Relaxed structures: Zn0.4375Cd0.5625Se/Cd0.25Mg0.75Se on Zn0.375Cd0.625Se(001)

Each layer is strained to the substrate's lattice, and an alloy is one quasirandom cell.

Bulk Zn0.4375Cd0.5625Se, strained in its (001) plane (9 Cd, 16 Se and 7 Zn atoms), relaxed in r2SCAN+rVV10:
32
Lattice="8.4004 0 0 0 8.4004 0 0 0 11.7165" pbc="T T T"
Zn 0.046 0.044 0.662
Cd 4.159 0.042 0.678
Cd 4.154 4.148 0.673
Zn 0.044 4.154 0.671
Se 6.416 0.002 2.027
Se 6.416 4.199 2.054
Se 1.985 0.115 2.162
Se 1.976 4.076 2.191
Zn 2.032 2.076 3.628
Cd 6.355 2.085 3.636
Cd 2.039 6.311 3.622
Cd 6.368 6.317 3.627
Se 4.076 2.096 4.991
Se 4.203 6.299 5.126
Se 0.117 1.988 5.158
Se 0.003 6.423 5.293
Cd 0.037 4.164 6.642
Cd 4.157 0.044 6.664
Zn 0.047 0.05 6.674
Cd 4.143 4.152 6.652
Se 6.418 0.124 8.061
Se 1.982 0.002 8.192
Se 6.303 4.089 8.161
Se 2.076 4.203 8.289
Zn 6.372 2.079 9.543
Zn 2.043 2.079 9.551
Zn 2.034 6.325 9.563
Cd 6.377 6.333 9.556
Se 4.207 2.082 10.752
Se 4.088 6.306 10.88
Se 0.008 2.099 10.976
Se 0.126 6.301 11.109

Bulk Cd0.25Mg0.75Se, strained in its (001) plane (4 Cd, 12 Mg and 16 Se atoms), relaxed in r2SCAN+rVV10:
32
Lattice="8.4004 0 0 0 8.4004 0 0 0 12.0601" pbc="T T T"
Mg 4.229 4.205 0.738
Mg 8.372 4.22 0.746
Mg 4.229 8.398 0.737
Cd 8.357 8.397 0.742
Se 2.145 0.006 2.216
Se 2.102 4.195 2.167
Se 6.301 4.2 2.27
Se 6.24 8.397 2.331
Cd 2.105 2.116 3.802
Mg 6.3 2.118 3.783
Cd 2.109 6.285 3.781
Mg 6.301 6.277 3.78
Se 4.257 2.105 5.339
Se 8.348 2.102 5.333
Se 4.259 6.288 5.318
Se 8.351 6.291 5.309
Mg 4.213 4.208 6.803
Mg 8.389 4.209 6.804
Mg 4.219 8.384 6.786
Mg 8.385 8.383 6.788
Se 2.104 8.34 8.244
Se 6.297 4.204 8.296
Se 2.105 4.264 8.252
Se 6.3 8.398 8.295
Cd 2.12 2.099 9.78
Mg 6.296 2.102 9.764
Mg 2.105 6.304 9.816
Mg 6.274 6.301 9.774
Se 8.378 6.254 11.248
Se 4.269 2.099 11.331
Se 8.347 2.159 11.287
Se 4.205 6.303 11.302

A superlattice of the two layers (21 Cd, 17 Mg, 48 Se and 10 Zn atoms), relaxed in r2SCAN:
96
Lattice="8.4004 0 0 0 8.4004 0 0 0 35.6649" pbc="T T T"
Zn 0 0.028 0.642
Cd 4.173 0.02 0.651
Zn 0 4.173 0.676
Cd 4.173 4.175 0.744
Se 6.403 0.001 2.054
Se 1.976 0.101 2.112
Se 6.424 4.199 2.123
Se 1.953 4.093 2.18
Zn 2.024 2.068 3.593
Cd 2.035 6.323 3.619
Cd 6.348 2.072 3.671
Cd 6.368 6.33 3.665
Se 4.053 2.092 4.992
Se 4.189 6.298 5.14
Se 0.131 1.981 5.158
Se 0.016 6.422 5.309
Cd 0.04 4.155 6.647
Cd 4.148 0.045 6.673
Zn 0.051 0.051 6.681
Cd 4.135 4.145 6.662
Se 6.419 0.126 8.06
Se 1.977 0.002 8.202
Se 6.303 4.087 8.169
Se 2.073 4.202 8.306
Zn 2.04 2.075 9.564
Zn 6.376 2.075 9.551
Zn 2.031 6.329 9.576
Cd 6.386 6.338 9.561
Se 4.206 2.056 10.75
Se 4.091 6.333 10.88
Se 0.01 2.09 10.995
Se 0.129 6.309 11.131
Cd 4.148 4.149 12.336
Zn 0.053 0.046 12.418
Cd 4.15 0.045 12.434
Zn 0.051 4.152 12.398
Se 6.393 4.193 13.728
Se 6.414 0.005 13.781
Se 1.987 0.129 13.944
Se 2.009 4.074 13.892
Cd 6.318 2.117 15.349
Cd 6.332 6.281 15.326
Zn 2.065 2.118 15.392
Cd 2.075 6.286 15.352
Se 4.097 2.108 16.806
Se 0.088 2.169 16.851
Se 4.215 6.296 16.904
Se 8.389 6.242 16.953
Mg 4.199 0.026 18.314
Mg 4.203 4.177 18.336
Cd 8.383 0.037 18.402
Mg 8.393 4.177 18.422
Se 2.12 4.192 19.817
Se 2.171 0.01 19.857
Se 6.212 0.024 19.904
Se 6.276 4.171 19.862
Mg 6.291 6.288 21.328
Cd 2.116 2.114 21.44
Mg 6.29 2.11 21.389
Cd 2.114 6.289 21.416
Se 8.336 2.1 22.929
Se 4.286 6.296 22.914
Se 8.322 6.299 22.891
Se 4.273 2.104 22.956
Mg 4.226 4.213 24.385
Mg 8.379 4.212 24.381
Mg 4.228 8.387 24.383
Mg 8.381 8.388 24.379
Se 2.108 4.262 25.805
Se 2.106 8.34 25.812
Se 6.298 4.202 25.875
Se 6.302 8.395 25.881
Cd 2.134 2.103 27.344
Mg 6.284 2.1 27.33
Mg 6.282 6.296 27.341
Mg 2.126 6.298 27.358
Se 8.344 2.153 28.821
Se 8.395 6.241 28.767
Se 4.275 2.097 28.91
Se 4.215 6.3 28.854
Mg 8.373 4.216 30.316
Cd 8.359 8.38 30.311
Mg 4.247 4.216 30.358
Mg 4.242 8.381 30.357
Se 2.086 4.209 31.725
Se 2.132 8.39 31.792
Se 6.337 4.221 31.864
Se 6.27 8.375 31.931
Cd 2.048 2.122 33.336
Mg 6.35 2.118 33.331
Cd 2.049 6.276 33.365
Mg 6.36 6.277 33.404
Se 4.252 2.129 34.76
Se 4.239 6.268 34.815
Se 8.351 2.112 34.949
Se 8.379 6.289 35.011
